Relaxed point defects in Tb2Ge2O7 (C2/m)

Each is one defect in a periodic cell, named by the atoms that it adds and removes. Nearby atoms may have rearranged, and its site needn't be the most stable one. Unless it was free, the lattice is the bulk crystal's, which may come from another functional.

One O vacancy (Ge16O55Tb16), relaxed in r2SCAN:
87
Lattice="4.9823 0 9.7036 7.0413 9.1632 -0.0012 0 18.3265 0" pbc="T T T"
Tb 3.56 7.387 0.003
Tb 3.56 10.939 0.003
Tb 3.447 16.565 0.067
Tb 3.447 20.088 0.067
O 5.001 5.99 1.038
O 1.507 7.732 1.04
O 1.507 10.595 1.04
O 5.001 12.337 1.038
O 4.976 15.218 1.046
O 4.976 21.435 1.046
O 1.291 1.408 1.097
O 1.291 16.918 1.097
O 4.196 9.163 1.314
O 7.482 13.796 1.335
O 7.482 22.857 1.335
O 3.942 18.326 1.369
Ge 1.186 9.163 1.988
Ge 4.708 13.775 2
Ge 4.708 22.878 2
Ge 7.846 9.163 2.077
O 3.006 4.582 2.426
O 3.006 13.745 2.426
O 6.527 18.326 2.425
Ge 5.207 9.163 2.773
Ge 8.345 13.775 2.85
Ge 4.826 18.326 2.863
Ge 8.345 22.878 2.85
O 1.816 0 3.537
O 2.069 9.163 3.482
O 5.571 13.796 3.516
O 5.571 22.857 3.516
O 4.721 7.755 3.755
O 4.721 10.571 3.755
O 8.052 12.337 3.812
O 8.078 15.218 3.804
O 4.505 16.895 3.812
O 4.505 19.758 3.812
O 8.078 21.435 3.804
O 8.052 24.316 3.812
Tb 2.565 7.402 4.784
Tb 2.565 10.925 4.784
Tb 9.494 10.939 4.847
Tb 9.494 25.714 4.847
Tb 6.025 6.313 4.867
Tb 6.025 12.014 4.867
Tb 6.026 15.577 4.872
Tb 6.026 21.076 4.872
O 3.968 3.122 5.886
O 3.95 6.002 5.865
O 7.425 7.725 5.925
O 7.425 10.602 5.925
O 3.95 12.324 5.865
O 3.968 15.204 5.886
O 7.577 16.887 5.886
O 7.577 19.766 5.886
O 6.463 4.531 6.212
O 9.927 9.163 6.187
O 6.463 13.796 6.212
O 10.078 18.326 6.156
Ge 3.666 4.565 6.829
Ge 3.666 13.761 6.829
Ge 7.22 18.326 6.818
Ge 7.166 9.163 6.893
O 5.466 18.326 7
O 9.018 13.618 7.277
O 9.018 23.035 7.277
O 5.528 9.163 7.555
Ge 7.328 4.598 7.725
Ge 10.869 9.163 7.66
Ge 7.328 13.729 7.725
Ge 10.815 18.326 7.735
O 4.531 4.632 8.343
O 4.531 13.694 8.343
O 8.109 9.163 8.367
O 7.957 18.326 8.398
O 10.61 10.602 8.629
O 10.61 26.051 8.629
O 7.026 6.041 8.669
O 7.026 12.285 8.669
O 7.044 15.166 8.69
O 10.458 16.887 8.668
O 10.458 19.766 8.668
O 7.044 21.487 8.69
Tb 12.01 12.014 9.687
Tb 12.009 15.577 9.681
Tb 12.009 21.076 9.681
Tb 12.01 24.639 9.687
